Relaxed structures: Pnma LaYO3(100) on F-43m InP(110)

1 cell of LaYO3(100) on 2 of InP(110), with [001] along [001]; the film is strained by +0.3% and −1.9% in the plane and +0.7% along its normal. The learned potential PET-MAD placed the film on the substrate, for up to three pairs of terminations. DFT then relaxed up to 6 Å on each side of the interface, with the rest of the substrate held and the rest of the film rigid, and the same atoms of each slab alone.

The strained slab of Pnma LaYO3(100) alone (12 La, 36 O and 12 Y atoms), relaxed in r2SCAN+rVV10:
60
Lattice="0 5.886 0 -8.3241 0 0 0 0 30.24" pbc="T T F"
O -4.029 0.796 6.666
O -0.164 0.796 6.669
O -2.096 3.642 7.068
La -6.258 0.077 7.314
Y -4.07 2.804 7.526
Y -0.122 2.804 7.527
O -6.258 2.354 7.699
La -2.098 5.841 7.659
O -7.756 4.649 8.694
O -4.757 4.65 8.695
O -3.659 1.876 9.406
O -0.528 1.881 9.411
O -2.095 5.114 10.112
La -6.258 3.081 10.173
Y -4.164 5.876 10.514
Y -0.026 5.877 10.511
O -6.256 0.76 10.791
La -2.096 2.882 10.88
O -7.767 4.092 11.715
O -4.749 4.084 11.714
O -0.58 1.139 12.41
O -3.599 1.154 12.403
O -2.093 3.744 13.215
La -6.256 5.821 13.274
Y -4.174 2.964 13.59
Y -0.01 2.965 13.589
La -2.087 0.109 13.904
O -6.255 2.185 13.966
O -7.762 4.792 14.767
O -4.737 4.781 14.772
O -0.583 1.834 15.462
O -3.606 1.85 15.472
La -6.25 3.054 16.335
O -2.091 5.13 16.272
Y -4.172 0.023 16.648
Y -0.01 0.022 16.646
O -6.253 0.803 17.025
La -2.095 2.876 16.962
O -7.767 4.092 17.831
O -4.749 4.084 17.83
O -0.58 1.139 18.526
O -3.599 1.154 18.52
O -2.096 3.705 19.407
La -6.264 5.829 19.352
Y -4.187 2.934 19.73
Y -0.005 2.934 19.729
La -2.094 0.142 20.059
O -6.259 2.171 20.144
O -7.823 4.838 20.812
O -4.706 4.832 20.816
O -3.579 1.71 21.547
O -0.615 1.71 21.548
O -2.095 5.264 22.49
La -6.255 2.89 22.602
Y -8.239 5.74 22.7
Y -4.278 5.741 22.697
La -2.095 3.014 22.944
O -6.257 0.7 23.157
O -8.199 3.733 23.58
O -4.311 3.732 23.58
